Relaxed surfaces of InTa2Se4 (Imm2)

Miller indices refer to the conventional cell with roughly a = 3.5 Å, b = 16.7 Å, c = 6.0 Å. A slab's termination, or an adsorbate's site, needn't be the most stable one. Unless it was free, the lattice is the bulk crystal's, which may come from another functional.

A (010) slab with Se4Ta2 beyond the crystal's formula (1 In, 8 Se and 4 Ta atoms), relaxed in r2SCAN+rVV10:
13
Lattice="3.4732 0 0 0 5.9953 0 0 0 26.3953" pbc="T T F"
Se 0 4.107 7.409
Se 1.737 1.134 7.48
Ta 0 0.049 9.085
Ta 1.737 3.192 9.086
Se 1.737 1.138 10.709
Se 0 4.096 10.788
In 0 0.13 13.198
Se 0 4.096 15.607
Se 1.737 1.138 15.686
Ta 0 0.049 17.31
Ta 1.737 3.192 17.309
Se 1.737 1.134 18.916
Se 0 4.107 18.987

A (010) slab (4 In, 16 Se and 8 Ta atoms), relaxed in r2SCAN+rVV10:
28
Lattice="6.9287 0 0 3.4467 6.0106 0 0 0 31.2741" pbc="T T F"
In 0.102 0.059 7.826
Se 3.57 2.068 9.8
Se 7.035 2.104 9.903
Se 5.325 5.056 9.903
Se 8.728 5.056 9.914
Ta 0.126 0.073 11.538
Ta 3.567 0.169 11.537
Ta 1.921 3.011 11.537
Ta 5.215 3.021 11.536
Se 7.026 2.079 13.164
Se 5.299 5.061 13.164
Se 8.753 5.07 13.15
Se 3.581 2.075 13.269
In 8.588 3.028 15.637
In 6.899 5.944 15.637
Se 3.581 2.075 18.005
Se 7.026 2.079 18.11
Se 5.299 5.061 18.11
Se 8.753 5.07 18.124
Ta 0.126 0.073 19.736
Ta 3.567 0.169 19.737
Ta 1.921 3.011 19.737
Ta 5.215 3.021 19.738
Se 7.035 2.104 21.371
Se 5.325 5.056 21.371
Se 8.728 5.056 21.36
Se 3.57 2.068 21.474
In 0.102 0.059 23.448
